Relaxed surfaces of GdRuSi (P4/nmm)

Miller indices refer to the conventional cell with roughly a = 4.2 Å, c = 6.7 Å. A slab's termination, or an adsorbate's site, needn't be the most stable one. Unless it was free, the lattice is the bulk crystal's, which may come from another functional.

A (001) slab with N added as an adsorbate (Gd8NRu8Si8, net moment 59 μB), relaxed in RPBE with the first 16 atoms held:
25
Lattice="4.233 4.233 0 -4.233 4.233 0 0 0 26.5009" pbc="T T F"
Gd 1.058 1.058 6.52
Gd 1.058 5.291 6.52
Si -1.058 3.175 7.372
Si 3.175 3.175 7.372
Ru -1.058 1.058 8.595
Ru -3.175 3.175 8.595
Ru 1.058 3.175 8.595
Ru -1.058 5.291 8.595
Si 1.058 1.058 9.848
Si 1.058 5.291 9.848
Gd -1.058 3.175 10.795
Gd 3.175 3.175 10.795
Gd 1.058 1.058 13.206
Gd 1.058 5.291 13.206
Si -1.058 3.175 14.152
Si 3.175 3.175 14.152
Ru 3.127 5.291 15.305
Ru 1.047 3.17 15.38
Ru -1.095 5.291 15.416
Ru 1.047 7.412 15.38
Si -3.174 5.291 16.566
Si 1.018 5.291 16.558
Gd -0.874 2.967 17.625
Gd 3.358 3.382 17.625
N 0.249 1.058 18.155
